Relaxed crystal structures

HgAuF5 (P-1), relaxed in optB86b-vdW:
{"group": "P-1", "cell": {"a": 4.25, "b": 4.649, "c": 6.213, "alpha": 97.79, "beta": 114.76, "gamma": 95.78}, "sites": [["Hg", "1a", 0, 0, 0], ["Au", "1g", 0, 0.5, 0.5], ["F", "1d", 0.5, 0, 0], ["F", "2i", 0.0743, 0.4371, 0.8197], ["F", "2i", 0.259, 0.1945, 0.4498]]}

KHgF3 (R3c), relaxed in optB86b-vdW:
{"group": "R3c", "cell": {"a": 6.389, "c": 14.891}, "sites": [["K", "6a", 0, 0, 0.275], ["Hg", "6a", 0, 0, 0.0151], ["F", "18b", 0.4141, 0.0165, 0.2526]]}

CsAuHg (P-6m2), relaxed in optB86b-vdW:
{"group": "P-6m2", "cell": {"a": 5.036, "c": 4.74}, "sites": [["Cs", "1a", 0, 0, 0], ["Au", "1d", "1/3", "2/3", 0.5], ["Hg", "1f", "2/3", "1/3", 0.5]]}

Cs3Au3Hg (P-62m), relaxed in optB86b-vdW:
{"group": "P-62m", "cell": {"a": 8.82, "c": 4.369}, "sites": [["Cs", "3f", 0.3476, 0, 0], ["Au", "3g", 0.6697, 0, 0.5], ["Hg", "1b", 0, 0, 0.5]]}

Tl2HgF2 (I4/mmm), relaxed in optB86b-vdW:
{"group": "I4/mmm", "cell": {"a": 3.699, "c": 17.067}, "sites": [["Tl", "4e", 0, 0, 0.3438], ["Hg", "2a", 0, 0, 0], ["F", "4e", 0, 0, 0.1989]]}

TlHgF (P4mm), relaxed in optB86b-vdW:
{"group": "P4mm", "cell": {"a": 3.504, "c": 6.381}, "sites": [["Hg", "1a", 0, 0, 0], ["Tl", "1b", 0.5, 0.5, 0.4217], ["F", "1a", 0, 0, 0.5735]]}

Tl3HgF3 (Cm), relaxed in optB86b-vdW:
{"group": "Cm", "cell": {"a": 5.175, "b": 5.146, "c": 11.981, "beta": 98.56}, "sites": [["Hg", "2a", 0, 0, 0], ["Tl", "2a", 0.579, 0, 0.2229], ["F", "2a", 0.1004, 0, 0.2841], ["F", "2a", 0.6571, 0, 0.4277], ["Tl", "2a", 0.1655, 0, 0.4967], ["F", "2a", -0.1244, 0, 0.7152], ["Tl", "2a", 0.4222, 0, 0.7793]]}

Tl4Hg3F4 (Pmm2), relaxed in optB86b-vdW:
{"group": "Pmm2", "cell": {"a": 7.655, "b": 3.675, "c": 9.574}, "sites": [["Tl", "1b", 0, 0.5, 0], ["Tl", "1d", 0.5, 0.5, -0.0085], ["Tl", "2e", 0.2498, 0, 0.6671], ["Hg", "2e", 0.2974, 0, 0.2734], ["Hg", "1b", 0, 0.5, 0.4062], ["F", "1b", 0, 0.5, 0.7441], ["F", "1d", 0.5, 0.5, 0.733], ["F", "2e", 0.2494, 0, 0.9249]]}

Cs2Au2Hg (Cm), relaxed in optB86b-vdW:
{"group": "Cm", "cell": {"a": 15.299, "b": 4.394, "c": 5.911, "beta": 100.92}, "sites": [["Au", "2a", 0, 0, 0], ["Cs", "2a", 0.4889, 0, 0.4853], ["Hg", "2a", 0.6304, 0, 0.0496], ["Au", "2a", 0.795, 0, 0.3906], ["Cs", "2a", 0.3009, 0, 0.8848]]}

Cs2Au2Hg (Cm), relaxed in r2SCAN:
{"group": "Cm", "cell": {"a": 15.397, "b": 4.458, "c": 5.99, "beta": 101.04}, "sites": [["Au", "2a", 0, 0, 0], ["Cs", "2a", 0.4819, 0, 0.4801], ["Hg", "2a", 0.6244, 0, 0.0432], ["Au", "2a", 0.7859, 0, 0.3827], ["Cs", "2a", 0.2964, 0, 0.8824]]}

BiHgF3 (R3m), relaxed in optB86b-vdW:
{"group": "R3m", "cell": {"a": 6.704, "c": 7.378}, "sites": [["Bi", "3a", 0, 0, 0], ["Hg", "3a", 0, 0, 0.4546], ["F", "9b", -0.1874, 0.1874, 0.1356]]}

HgSbF3 (R3m), relaxed in optB86b-vdW:
{"group": "R3m", "cell": {"a": 6.866, "c": 7.877}, "sites": [["Sb", "3a", 0, 0, 0], ["Hg", "3a", 0, 0, 0.4825], ["F", "9b", -0.199, 0.199, 0.1861]]}

BiHg2F5 (Amm2), relaxed in optB86b-vdW:
{"group": "Amm2", "cell": {"a": 9.289, "b": 4.194, "c": 7.049}, "sites": [["Bi", "2a", 0, 0, 0], ["Hg", "4c", 0.3628, 0, 0.3104], ["F", "2a", 0, 0, 0.6483], ["F", "4c", 0.1284, 0, 0.308], ["F", "4c", 0.2553, 0, 0.9739]]}
